Relaxed surfaces of SrCa3N2F2 (P2/c)

Miller indices refer to the conventional cell with roughly a = 6.0 Å, b = 7.7 Å, c = 6.0 Å, beta = 106.1°. A slab's termination, or an adsorbate's site, needn't be the most stable one. Unless it was free, the lattice is the bulk crystal's, which may come from another functional.

A (010) slab (12 Ca, 8 F, 8 N and 4 Sr atoms), relaxed in r2SCAN:
32
Lattice="6.0619 0 0 1.7238 5.8193 0 0 0 29.0472" pbc="T T F"
Sr 2.377 2.91 8.229
F 6.426 1.401 8.29
F 4.391 4.418 8.29
Ca 4.546 0 8.461
N 3.469 1.455 9.825
N 7.347 4.364 9.825
Ca 1.515 0 10.127
Ca 5.408 2.91 10.136
Ca 2.377 2.91 11.476
Ca 4.546 0 11.61
N 0.469 1.454 11.881
N 4.286 4.366 11.881
Ca 1.515 0 13.367
Sr 5.408 2.91 13.5
F 3.506 1.275 13.702
F 7.311 4.544 13.702
F 0.475 1.275 15.345
F 4.28 4.544 15.345
Sr 2.377 2.91 15.548
Ca 4.546 0 15.68
N 3.5 1.454 17.166
N 7.316 4.366 17.166
Ca 1.515 0 17.438
Ca 5.408 2.91 17.571
Ca 4.546 0 18.92
Ca 2.377 2.91 18.911
N 0.438 1.455 19.223
N 4.316 4.364 19.223
Ca 1.515 0 20.587
F 3.395 1.401 20.757
Sr 5.408 2.91 20.818
F 1.36 4.418 20.757

A (010) slab (18 Ca, 12 F, 12 N and 6 Sr atoms), relaxed in r2SCAN with the first 20 atoms held:
48
Lattice="6.0619 0 0 1.7238 5.8193 0 0 0 36.5991" pbc="T T F"
F 3.475 1.316 13.795
F 7.341 4.504 13.795
F 0.444 1.316 15.252
F 4.31 4.504 15.252
Sr 2.377 2.91 15.605
Ca 4.546 0 15.731
N 3.505 1.449 17.264
N 7.312 4.37 17.264
Ca 1.515 0 17.645
Ca 5.408 2.91 17.716
Ca 2.377 2.91 18.883
Ca 4.546 0 18.954
N 0.474 1.449 19.335
N 4.281 4.37 19.335
Ca 1.515 0 20.869
Sr 5.408 2.91 20.994
F 3.475 1.316 21.347
F 7.341 4.504 21.347
F 0.444 1.316 22.804
F 4.31 4.504 22.804
Sr 2.377 2.91 8.201
F 6.425 1.401 8.253
F 4.392 4.418 8.253
Ca 4.546 0 8.426
N 3.471 1.455 9.796
N 7.345 4.364 9.796
Ca 1.515 0 10.103
Ca 5.408 2.91 10.108
Ca 2.377 2.91 11.448
Ca 4.546 0 11.558
N 0.466 1.444 11.844
N 4.289 4.376 11.844
Ca 1.515 0 13.357
Sr 5.408 2.91 13.478
Sr 2.377 2.91 23.121
Ca 4.546 0 23.242
N 3.497 1.444 24.755
N 7.32 4.376 24.755
Ca 1.515 0 25.041
Ca 5.408 2.91 25.151
Ca 4.546 0 26.496
Ca 2.377 2.91 26.491
N 0.44 1.455 26.803
N 4.314 4.364 26.803
Ca 1.515 0 28.173
F 3.394 1.401 28.346
F 1.361 4.418 28.346
Sr 5.408 2.91 28.398
